Relaxed surfaces of Ti3Cu3O (Fd-3m)

Miller indices refer to the conventional cell with roughly a = 11.2 Å. A slab's termination, or an adsorbate's site, needn't be the most stable one. Unless it was free, the lattice is the bulk crystal's, which may come from another functional.

A (111) slab with OH added as an adsorbate (Cu24HO9Ti24), relaxed in RPBE with the first 39 atoms held:
58
Lattice="8.0313 0 0 -4.0157 6.9553 0 0 0 26.3052" pbc="T T F"
Cu -0.673 1.93 6.107
Cu 4.688 1.93 6.107
Cu 2.008 6.573 6.107
Ti 2.008 1.703 6.403
Ti 0.471 4.365 6.403
Ti 3.545 4.365 6.403
Cu -2.008 5.796 6.602
Cu -2.008 3.482 7.453
O 2.008 3.478 7.482
Cu -4.011 6.953 7.453
Cu -0.004 6.953 7.453
Cu 6.023 1.159 8.307
Ti 0.537 2.629 8.721
Ti 3.478 2.629 8.721
Ti 2.008 5.176 8.721
Cu 2.008 0.4 8.851
Cu -0.658 5.017 8.851
Cu 4.673 5.017 8.851
Ti 4.538 0.302 10.362
Ti 7.509 0.302 10.362
Ti 6.023 2.874 10.362
O 0 2.318 10.755
O 4.016 2.318 10.755
Cu -2.008 5.796 10.755
O 2.008 5.796 10.755
Ti 2.008 1.763 11.148
Ti 0.523 4.335 11.148
Ti 3.493 4.335 11.148
Cu -2.008 4.223 12.658
Cu -3.371 6.583 12.658
Cu -0.645 6.583 12.658
Ti -0.523 2.017 12.787
Ti 4.538 2.017 12.787
Ti 2.008 6.4 12.787
Cu 2.008 3.478 13.184
Cu 2.008 1.159 14.034
O 6.023 1.159 14.034
Cu 0 4.637 14.034
Cu 4.016 4.637 14.034
Cu -2.008 5.791 14.857
Ti 4.514 0.271 15.231
Ti 7.533 0.271 15.231
Ti 6.023 2.925 15.214
Cu 0.684 2.712 15.436
Cu 3.332 2.712 15.436
Cu 2.008 5.016 15.538
Ti 2.008 0.532 16.838
Ti -0.546 4.952 16.835
Ti 4.562 4.952 16.835
O -2.008 3.526 17.385
O -3.972 6.927 17.362
O -0.043 6.927 17.362
Ti -0.596 1.962 17.483
Ti 4.612 1.962 17.483
Cu 2.008 3.364 17.503
Ti 2.008 6.436 17.824
O 2.008 6.162 19.649
H 2.008 5.419 20.267

A (111) slab with H added as an adsorbate (Cu24HO8Ti24, net moment 13.3 μB), relaxed in r2SCAN with the first 28 atoms held:
57
Lattice="7.896 0 0 -3.948 6.8381 0 0 0 26.1098" pbc="T T F"
Cu 0.698 2.683 6.135
Cu 3.25 2.683 6.135
Cu 1.974 4.892 6.135
Ti 4.344 0.229 6.387
Ti 7.5 0.229 6.387
Ti 5.922 2.962 6.387
Cu -1.974 5.698 6.711
O 5.922 1.14 7.374
Cu 1.974 1.148 7.457
Cu 0.007 4.555 7.457
Cu 3.941 4.555 7.457
Cu 1.974 3.419 8.277
Ti -0.508 1.986 8.62
Ti 4.456 1.986 8.62
Ti 1.974 6.285 8.62
Cu -1.974 4.179 8.806
Cu -3.29 6.458 8.806
Cu -0.658 6.458 8.806
Ti 1.974 1.723 10.275
Ti 0.505 4.267 10.275
Ti 3.443 4.267 10.275
O 0 2.279 10.669
O 3.948 2.279 10.669
Cu -1.974 5.698 10.669
O 1.974 5.698 10.669
Ti 4.453 0.291 11.063
Ti 7.391 0.291 11.063
Ti 5.922 2.836 11.063
Cu 1.975 0.386 12.547
Cu -0.651 4.935 12.547
Cu 4.601 4.935 12.547
Ti 0.504 2.568 12.685
Ti 3.449 2.568 12.687
Ti 1.976 5.118 12.685
Cu 5.923 1.139 13.075
Cu 3.957 0.003 13.891
Cu 7.889 0.004 13.89
O 1.975 3.418 13.903
Cu 5.924 3.409 13.891
Cu -1.973 5.698 14.697
Ti 1.976 1.689 15.071
Ti 0.479 4.282 15.071
Ti 3.474 4.282 15.071
Cu -0.68 1.885 15.276
Cu 4.633 1.884 15.274
Cu 1.976 6.485 15.276
Ti -1.973 4.018 16.654
Ti -3.427 6.537 16.654
Ti -0.518 6.538 16.654
O 1.975 1.068 17.178
O -0.062 4.595 17.178
O 4.01 4.594 17.178
Cu 5.923 1.139 17.257
Ti 0.571 2.609 17.354
Ti 3.382 2.606 17.353
Ti 1.974 5.039 17.354
H 1.977 3.417 18.485

A (111) slab with S added as an adsorbate (Cu24O8STi24, net moment 11.7 μB), relaxed in r2SCAN with the first 28 atoms held:
57
Lattice="7.896 0 0 -3.948 6.8381 0 0 0 26.1098" pbc="T T F"
Cu 5.922 1.14 6.334
Ti 0.558 2.602 6.291
Ti 3.39 2.602 6.291
Ti 1.974 5.054 6.291
O 1.974 1.09 6.42
O -0.043 4.583 6.42
O 3.991 4.583 6.42
Ti -1.974 4.035 6.952
Ti -3.415 6.53 6.952
Ti -0.533 6.53 6.952
Cu -0.686 1.883 8.334
Cu 4.634 1.883 8.334
Cu 1.974 6.491 8.334
Ti 1.974 1.685 8.549
Ti 0.472 4.286 8.549
Ti 3.476 4.286 8.549
Cu -1.974 5.698 8.915
Cu 0 0 9.717
Cu 3.948 0 9.717
Cu -1.974 3.419 9.717
O 1.974 3.419 9.717
Cu 5.922 1.14 10.53
Ti 0.505 2.571 10.935
Ti 3.443 2.571 10.935
Ti 1.974 5.115 10.935
Cu 1.974 0.387 11.063
Cu -0.652 4.935 11.063
Cu 4.6 4.935 11.063
Ti 4.462 0.297 12.566
Ti 7.382 0.297 12.566
Ti 5.922 2.826 12.566
Cu -1.974 5.698 12.93
O -0.001 2.279 12.954
O 3.949 2.279 12.954
O 1.974 5.699 12.954
Ti 1.974 1.718 13.327
Ti 0.501 4.269 13.327
Ti 3.447 4.269 13.327
Cu -1.974 4.18 14.808
Cu -3.288 6.457 14.809
Cu -0.66 6.457 14.809
Ti -0.492 1.995 15.006
Ti 4.44 1.995 15.006
Ti 1.974 6.267 15.006
Cu 1.974 3.419 15.319
O 5.922 1.14 16.147
Cu 1.974 1.132 16.161
Cu -0.006 4.562 16.16
Cu 3.954 4.562 16.16
Cu -1.974 5.698 16.925
Ti 4.373 0.245 17.279
Ti 7.471 0.245 17.279
Ti 5.922 2.929 17.28
Cu 0.719 2.694 17.444
Cu 3.229 2.694 17.444
Cu 1.974 4.868 17.444
S 5.922 1.144 18.952

A (111) slab with S added as an adsorbate (Cu24O8STi24, net moment 13.3 μB), relaxed in r2SCAN with the first 28 atoms held:
57
Lattice="7.896 0 0 -3.948 6.8381 0 0 0 26.1098" pbc="T T F"
Cu 0.698 2.683 6.135
Cu 3.25 2.683 6.135
Cu 1.974 4.892 6.135
Ti 4.344 0.229 6.387
Ti 7.5 0.229 6.387
Ti 5.922 2.962 6.387
Cu -1.974 5.698 6.711
O 5.922 1.14 7.374
Cu 1.974 1.148 7.457
Cu 0.007 4.555 7.457
Cu 3.941 4.555 7.457
Cu 1.974 3.419 8.277
Ti -0.508 1.986 8.62
Ti 4.456 1.986 8.62
Ti 1.974 6.285 8.62
Cu -1.974 4.179 8.806
Cu -3.29 6.458 8.806
Cu -0.658 6.458 8.806
Ti 1.974 1.723 10.275
Ti 0.505 4.267 10.275
Ti 3.443 4.267 10.275
O 0 2.279 10.669
O 3.948 2.279 10.669
Cu -1.974 5.698 10.669
O 1.974 5.698 10.669
Ti 4.453 0.291 11.063
Ti 7.391 0.291 11.063
Ti 5.922 2.836 11.063
Cu 1.974 0.39 12.546
Cu -0.65 4.934 12.546
Cu 4.597 4.934 12.546
Ti 0.5 2.568 12.687
Ti 3.448 2.568 12.687
Ti 1.974 5.121 12.687
Cu 5.922 1.14 13.083
Cu 3.959 0.007 13.889
Cu 7.884 0.007 13.889
O 1.973 3.419 13.904
Cu 5.922 3.406 13.889
Cu -1.974 5.699 14.669
Ti 1.973 1.693 15.07
Ti 0.479 4.282 15.07
Ti 3.469 4.283 15.07
Cu -0.671 1.892 15.284
Cu 4.618 1.893 15.284
Cu 1.974 6.473 15.284
Ti -1.975 4.01 16.62
Ti -3.437 6.543 16.62
Ti -0.513 6.544 16.62
O 1.973 1.062 17.122
O -0.069 4.599 17.123
O 4.015 4.599 17.122
Cu 5.921 1.14 17.254
Ti 0.561 2.605 17.45
Ti 3.384 2.605 17.45
Ti 1.973 5.05 17.45
S 1.973 3.42 19.236

A (111) slab with S added as an adsorbate (Cu24O8STi24, net moment 12.2 μB), relaxed in r2SCAN with the first 28 atoms held:
57
Lattice="7.896 0 0 -3.948 6.8381 0 0 0 26.1098" pbc="T T F"
Cu 0.698 2.683 6.135
Cu 3.25 2.683 6.135
Cu 1.974 4.892 6.135
Ti 4.344 0.229 6.387
Ti 7.5 0.229 6.387
Ti 5.922 2.962 6.387
Cu -1.974 5.698 6.711
O 5.922 1.14 7.374
Cu 1.974 1.148 7.457
Cu 0.007 4.555 7.457
Cu 3.941 4.555 7.457
Cu 1.974 3.419 8.277
Ti -0.508 1.986 8.62
Ti 4.456 1.986 8.62
Ti 1.974 6.285 8.62
Cu -1.974 4.179 8.806
Cu -3.29 6.458 8.806
Cu -0.658 6.458 8.806
Ti 1.974 1.723 10.275
Ti 0.505 4.267 10.275
Ti 3.443 4.267 10.275
O 0 2.279 10.669
O 3.948 2.279 10.669
Cu -1.974 5.698 10.669
O 1.974 5.698 10.669
Ti 4.453 0.291 11.063
Ti 7.391 0.291 11.063
Ti 5.922 2.836 11.063
Cu -0.65 4.932 12.542
Cu 4.597 4.932 12.542
Cu 1.973 0.387 12.552
Ti 0.519 2.56 12.679
Ti 3.429 2.559 12.679
Ti 1.974 5.15 12.706
Cu 5.922 1.152 13.081
Cu -0.01 0.017 13.887
Cu 3.957 0.017 13.887
O 1.973 3.433 13.901
Cu 5.921 3.412 13.905
Cu -1.974 5.72 14.671
Ti 0.433 4.252 15.044
Ti 3.514 4.252 15.042
Ti 1.974 1.767 15.168
Cu -0.69 1.88 15.3
Cu 4.636 1.881 15.3
Cu 1.973 6.469 15.263
Ti -3.416 6.568 16.627
Ti -0.534 6.566 16.627
Ti -1.975 4.099 16.724
O -0.009 4.634 17.117
O 3.954 4.634 17.115
O 1.974 1.158 17.229
Cu 5.92 0.885 17.34
Ti 1.973 4.973 17.266
Ti 0.449 2.591 17.472
Ti 3.499 2.592 17.472
S 5.919 2.695 18.657

A (111) slab with CO added as an adsorbate (CCu24O9Ti24, net moment 12 μB), relaxed in r2SCAN with the first 28 atoms held:
58
Lattice="7.896 0 0 -3.948 6.8381 0 0 0 26.1098" pbc="T T F"
Cu 0.698 2.683 6.135
Cu 3.25 2.683 6.135
Cu 1.974 4.892 6.135
Ti 4.344 0.229 6.387
Ti 7.5 0.229 6.387
Ti 5.922 2.962 6.387
Cu -1.974 5.698 6.711
O 5.922 1.14 7.374
Cu 1.974 1.148 7.457
Cu 0.007 4.555 7.457
Cu 3.941 4.555 7.457
Cu 1.974 3.419 8.277
Ti -0.508 1.986 8.62
Ti 4.456 1.986 8.62
Ti 1.974 6.285 8.62
Cu -1.974 4.179 8.806
Cu -3.29 6.458 8.806
Cu -0.658 6.458 8.806
Ti 1.974 1.723 10.275
Ti 0.505 4.267 10.275
Ti 3.443 4.267 10.275
O 0 2.279 10.669
O 3.948 2.279 10.669
Cu -1.974 5.698 10.669
O 1.974 5.698 10.669
Ti 4.453 0.291 11.063
Ti 7.391 0.291 11.063
Ti 5.922 2.836 11.063
Cu 1.975 0.393 12.542
Cu -0.653 4.93 12.549
Cu 4.593 4.933 12.543
Ti 0.495 2.57 12.684
Ti 3.451 2.56 12.691
Ti 1.963 5.116 12.68
Cu 5.925 1.14 13.082
Cu 3.961 0.007 13.888
Cu 7.887 0.011 13.884
O 1.978 3.418 13.896
Cu 5.914 3.402 13.892
Cu -1.967 5.699 14.661
Ti 1.931 1.684 15.063
Ti 0.506 4.26 15.098
Ti 3.487 4.294 15.055
Cu -0.689 1.893 15.298
Cu 4.598 1.893 15.301
Cu 1.975 6.469 15.27
Ti -1.954 4.013 16.607
Ti -3.447 6.55 16.609
Ti -0.503 6.572 16.615
O 1.952 1.059 17.104
O -0.029 4.592 17.114
O 4.027 4.613 17.098
Cu 5.903 1.116 17.255
Ti 1.994 5.07 17.414
Ti 0.507 2.571 17.549
Ti 3.271 2.697 17.499
C 2.003 3.279 18.845
O 0.881 3.252 19.439

A (111) slab with CO added as an adsorbate (CCu24O9Ti24, net moment 10.5 μB), relaxed in r2SCAN with the first 28 atoms held:
58
Lattice="7.896 0 0 -3.948 6.8381 0 0 0 26.1098" pbc="T T F"
Cu 0.698 2.683 6.135
Cu 3.25 2.683 6.135
Cu 1.974 4.892 6.135
Ti 4.344 0.229 6.387
Ti 7.5 0.229 6.387
Ti 5.922 2.962 6.387
Cu -1.974 5.698 6.711
O 5.922 1.14 7.374
Cu 1.974 1.148 7.457
Cu 0.007 4.555 7.457
Cu 3.941 4.555 7.457
Cu 1.974 3.419 8.277
Ti -0.508 1.986 8.62
Ti 4.456 1.986 8.62
Ti 1.974 6.285 8.62
Cu -1.974 4.179 8.806
Cu -3.29 6.458 8.806
Cu -0.658 6.458 8.806
Ti 1.974 1.723 10.275
Ti 0.505 4.267 10.275
Ti 3.443 4.267 10.275
O 0 2.279 10.669
O 3.948 2.279 10.669
Cu -1.974 5.698 10.669
O 1.974 5.698 10.669
Ti 4.453 0.291 11.063
Ti 7.391 0.291 11.063
Ti 5.922 2.836 11.063
Cu 1.968 0.39 12.547
Cu -0.654 4.941 12.549
Cu 4.59 4.939 12.54
Ti 0.499 2.594 12.676
Ti 3.464 2.56 12.697
Ti 1.956 5.133 12.684
Cu 5.926 1.131 13.075
O 1.983 3.423 13.894
Cu 5.922 3.407 13.877
Cu 0.015 6.834 13.892
Cu 3.934 6.832 13.911
Cu -1.961 5.683 14.692
Ti 1.958 1.673 15.029
Ti 3.487 4.326 15.032
Ti 0.517 4.264 15.13
Cu -0.662 1.909 15.246
Cu 4.624 1.888 15.25
Cu 1.966 6.481 15.326
Ti -1.945 4 16.643
Ti -0.491 6.52 16.635
Ti -3.474 6.572 16.758
O 2.001 1.103 17.111
O 4.015 4.499 17.114
O 0.015 4.543 17.227
Cu 5.892 1.302 17.268
Ti 3.349 2.618 17.268
Ti 0.523 2.552 17.427
Ti 2.02 5.152 17.576
C 7.124 0.051 18.26
O 2.496 6.262 19.161
